Relaxed structures: Fm-3m KF(100) on P42/nmc HfO2(100)

4 cells of KF(100) on 3 of HfO2(100), with [001] along [001]; the film is strained by +1.3% and −2.4% in the plane and +0.5% along its normal. The learned potential PET-MAD placed the film on the substrate, for up to three pairs of terminations. DFT then relaxed up to 6 Å on each side of the interface, with the rest of the substrate held and the rest of the film rigid, and the same atoms of each slab alone.

The interface (28 F, 33 Hf, 28 K and 66 O atoms), relaxed in r2SCAN+rVV10:
155
Lattice="0 5.1523 0 -10.6927 0 0 0 0 50.4" pbc="T T F"
O -8.911 0.911 6.733
O -5.347 0.911 6.733
O -1.782 0.911 6.733
O -8.912 3.343 6.798
O -5.348 3.343 6.798
O -1.783 3.343 6.798
Hf -7.129 2.046 7.073
Hf -3.565 2.046 7.073
Hf -0.001 2.046 7.073
Hf -8.91 4.676 8.338
Hf -5.346 4.676 8.338
Hf -1.782 4.676 8.338
O -10.692 0.693 8.585
O -7.127 0.693 8.585
O -3.563 0.693 8.585
O -7.129 3.313 8.632
O -3.565 3.313 8.632
O -0.001 3.313 8.632
O -8.912 4.135 10.398
O -5.348 4.135 10.398
O -1.784 4.135 10.398
O -8.91 1.568 10.554
O -5.346 1.568 10.554
O -1.782 1.568 10.554
Hf -10.691 2.522 10.564
Hf -7.126 2.522 10.564
Hf -3.562 2.522 10.564
Hf -8.911 0 12.237
Hf -5.346 0 12.237
Hf -1.782 0 12.237
O -7.128 1.038 12.237
O -3.564 1.038 12.237
O 0 1.038 12.237
O -7.128 3.615 12.237
O -3.564 3.615 12.237
O 0 3.615 12.237
O -8.911 1.538 14.02
O -5.346 1.538 14.02
O -1.782 1.538 14.02
Hf -7.128 2.576 14.02
Hf -3.564 2.576 14.02
Hf 0 2.576 14.02
O -8.911 4.114 14.02
O -5.346 4.114 14.02
O -1.782 4.114 14.02
Hf -8.911 0 15.802
Hf -5.346 0 15.802
Hf -1.782 0 15.802
O -7.128 1.038 15.802
O -3.564 1.038 15.802
O 0 1.038 15.802
O -7.128 3.615 15.802
O -3.564 3.615 15.802
O 0 3.615 15.802
O -8.911 1.538 17.584
O -5.346 1.538 17.584
O -1.782 1.538 17.584
Hf -7.128 2.576 17.584
Hf -3.564 2.576 17.584
Hf 0 2.576 17.584
O -8.911 4.114 17.584
O -5.346 4.114 17.584
O -1.782 4.114 17.584
Hf -8.911 0 19.366
Hf -5.346 0 19.366
Hf -1.782 0 19.366
O -7.128 1.038 19.366
O -3.564 1.038 19.366
O 0 1.038 19.366
O -7.128 3.615 19.366
O -3.564 3.615 19.366
O 0 3.615 19.366
O -8.926 1.57 21.047
Hf -7.128 2.494 21.031
O -5.328 1.562 21.061
O -1.782 1.564 21.075
Hf -3.553 2.541 21.07
Hf -0.008 2.541 21.064
O -8.946 4.137 21.181
O -5.311 4.127 21.18
O -1.784 4.135 21.216
O -7.135 0.777 22.867
O -7.138 3.406 22.887
O -10.678 3.36 22.994
O -3.567 3.358 23.007
O -10.689 0.737 23.057
O -3.559 0.735 23.068
Hf -8.917 4.737 23.2
Hf -5.337 4.741 23.187
Hf -1.782 4.734 23.269
Hf -7.124 2.107 24.394
Hf -10.685 2.113 24.6
Hf -3.567 2.108 24.623
O -8.832 0.954 24.83
O -5.431 0.952 24.805
O -8.855 3.429 24.787
O -5.421 3.434 24.762
O -1.758 3.422 24.84
O -1.77 0.964 24.898
F -10.373 2.157 26.735
F -3.959 2.163 26.686
K -10.157 4.726 26.945
K -4.704 4.725 27.061
K -7.802 2.172 27.673
F -7.457 4.747 27.83
K -1.871 2.156 27.878
F -1.973 4.732 27.983
F -7.471 2.169 30.279
K -4.753 2.166 30.396
F -10.081 4.742 30.404
K -7.423 4.745 30.368
F -4.774 4.742 30.383
K -2.094 4.74 30.441
K -10.134 2.166 30.474
F -2.089 2.164 30.474
F -10.111 2.167 33.053
K -7.437 2.167 33.053
F -4.764 2.167 33.053
K -2.091 2.167 33.053
K -10.111 4.743 33.053
F -7.437 4.743 33.053
K -4.764 4.743 33.053
F -2.091 4.743 33.053
K -10.111 2.167 35.703
F -7.437 2.167 35.703
K -4.764 2.167 35.703
F -2.091 2.167 35.703
F -10.111 4.743 35.703
K -7.437 4.743 35.703
F -4.764 4.743 35.703
K -2.091 4.743 35.703
F -10.111 2.167 38.354
K -7.437 2.167 38.354
F -4.764 2.167 38.354
K -2.091 2.167 38.354
K -10.111 4.743 38.354
F -7.437 4.743 38.354
K -4.764 4.743 38.354
F -2.091 4.743 38.354
K -10.101 2.174 41.006
F -7.438 2.172 41.016
K -4.755 2.174 41.006
F -2.091 2.172 41.016
F -10.111 4.749 41.016
K -7.428 4.75 41.006
F -4.764 4.749 41.016
K -2.081 4.75 41.006
F -10.112 2.166 43.636
F -4.766 2.166 43.636
F -7.439 4.742 43.636
F -2.093 4.742 43.636
K -7.438 2.166 43.658
K -2.091 2.166 43.658
K -10.111 4.742 43.658
K -4.765 4.742 43.658

The strained slab of Fm-3m KF(100) alone (28 F and 28 K atoms), relaxed in r2SCAN+rVV10:
56
Lattice="0 5.1523 0 -10.6927 0 0 0 0 30.24" pbc="T T F"
F -10.083 2.177 7.182
K -7.41 2.177 7.165
F -4.737 2.177 7.182
K -2.063 2.177 7.165
K -10.083 4.753 7.165
F -7.41 4.753 7.182
K -4.737 4.753 7.165
F -2.064 4.753 7.182
K -10.082 2.177 9.82
F -7.41 2.177 9.814
K -4.736 2.177 9.82
F -2.064 2.177 9.814
F -10.084 4.753 9.814
K -7.409 4.753 9.82
F -4.737 4.753 9.814
K -2.063 4.753 9.82
F -10.082 2.177 12.47
K -7.409 2.177 12.47
F -4.736 2.177 12.47
K -2.063 2.177 12.47
K -10.082 4.753 12.47
F -7.409 4.753 12.47
K -4.736 4.753 12.47
F -2.063 4.753 12.47
K -10.082 2.177 15.12
F -7.409 2.177 15.12
K -4.736 2.177 15.12
F -2.063 2.177 15.12
F -10.082 4.753 15.12
K -7.409 4.753 15.12
F -4.736 4.753 15.12
K -2.063 4.753 15.12
F -10.082 2.177 17.771
K -7.409 2.177 17.771
F -4.736 2.177 17.771
K -2.063 2.177 17.771
K -10.082 4.753 17.771
F -7.409 4.753 17.771
K -4.736 4.753 17.771
F -2.063 4.753 17.771
K -10.073 2.184 20.422
F -7.41 2.183 20.432
K -4.726 2.184 20.422
F -2.063 2.183 20.432
F -10.083 4.759 20.432
K -7.4 4.76 20.422
F -4.736 4.759 20.432
K -2.053 4.76 20.422
F -10.084 2.176 23.053
K -7.41 2.176 23.075
F -4.738 2.176 23.053
K -2.063 2.176 23.075
K -10.083 4.753 23.075
F -7.411 4.752 23.053
K -4.736 4.753 23.075
F -2.064 4.752 23.053
